Relaxed surfaces of Cu2ZnSnSe4 (I-4)

Miller indices refer to the conventional cell with roughly a = 5.7 Å, c = 11.4 Å. A slab's termination, or an adsorbate's site, needn't be the most stable one. Unless it was free, the lattice is the bulk crystal's, which may come from another functional.

A (101) slab (12 Cu, 24 Se, 6 Sn and 6 Zn atoms), relaxed in r2SCAN with the first 22 atoms held:
48
Lattice="6.9734 0 0 -2.317 10.402 0 0 0 29.5666" pbc="T T F"
Se 2.383 0.599 11.67
Se 4.712 5.8 11.67
Cu 1.159 2.603 12.236
Cu 3.487 7.804 12.236
Se 5.821 2.133 12.762
Se 1.176 7.334 12.762
Zn 4.645 4.164 13.509
Zn 0 9.365 13.509
Se 2.348 3.527 14.125
Se 4.676 8.728 14.125
Sn 5.804 0.524 14.783
Sn 1.159 5.725 14.783
Se 5.701 5.195 15.481
Se 1.055 10.397 15.481
Cu 2.317 2.084 16.057
Cu 4.645 7.285 16.057
Se 0.055 1.641 16.765
Se 2.383 6.842 16.765
Cu 5.804 3.645 17.331
Cu 1.159 8.846 17.331
Se 3.493 3.176 17.857
Se -1.152 8.377 17.857
Se 1.03 0.855 7.557
Se 3.45 6.279 7.629
Cu 3.07 1.605 8.071
Zn 0.291 2.713 8.833
Se -0.043 7.605 8.853
Zn 2.32 7.899 8.928
Se 4.826 2.598 9.038
Sn 3.547 4.796 9.631
Sn -1.118 9.735 9.731
Se 1.123 4.219 10.43
Se 3.374 9.419 10.43
Cu -0.033 6.352 10.911
Cu 4.592 1.121 10.958
Zn -2.286 10.398 18.644
Zn 2.402 5.218 18.678
Se 0.042 4.629 19.151
Se 2.358 9.836 19.166
Sn -1.219 6.773 19.931
Sn 3.576 1.666 19.989
Se 1.06 1.174 20.545
Cu 1.928 8.08 20.645
Cu -0.547 3.011 20.716
Se 3.373 6.21 20.658
Cu -0.622 9.591 21.41
Se 4.629 2.531 22.039
Se 0.07 7.551 22.002

A (213) slab (10 Cu, 20 Se, 5 Sn and 5 Zn atoms), relaxed in r2SCAN with the first 16 atoms held:
40
Lattice="6.9734 0 0 2.3282 12.5274 0 0 0 24.6274" pbc="T T F"
Cu 4.645 10.801 10.313
Se 5.701 8.657 10.637
Cu 5.804 0.217 10.842
Se 2.383 10.684 11.141
Zn 2.317 2.161 11.371
Se 3.493 0.003 11.514
Sn 5.804 4.105 11.9
Se 6.993 1.83 12.193
Cu 2.317 6.049 12.429
Se 3.372 3.906 12.752
Cu 5.804 7.993 12.958
Se 7.029 5.932 13.256
Zn 2.317 9.937 13.487
Se 3.493 7.779 13.63
Sn 5.804 11.881 14.015
Se 6.993 9.606 14.308
Sn 1.231 1.029 7.164
Se 8.067 9.435 7.276
Zn 6.866 11.436 7.79
Se 4.535 11.239 7.935
Se 5.832 0.806 8.484
Cu 4.59 2.721 8.774
Se 2.289 2.757 9.003
Cu 1.132 4.736 9.273
Se 5.772 4.701 9.313
Zn 4.643 6.76 9.74
Sn 8.14 8.907 9.689
Se 2.296 6.589 10.051
Cu 6.771 1.477 14.589
Se 3.325 11.748 14.811
Cu 3.386 3.138 15.085
Se 4.61 1.09 15.472
Zn 6.956 5.036 15.634
Se 1.151 2.953 15.756
Sn 3.42 6.957 16.133
Cu 6.529 8.529 16.334
Se 4.628 4.727 16.4
Cu 3.974 10.245 16.363
Se 7.986 6.803 16.99
Se 4.629 8.589 17.715
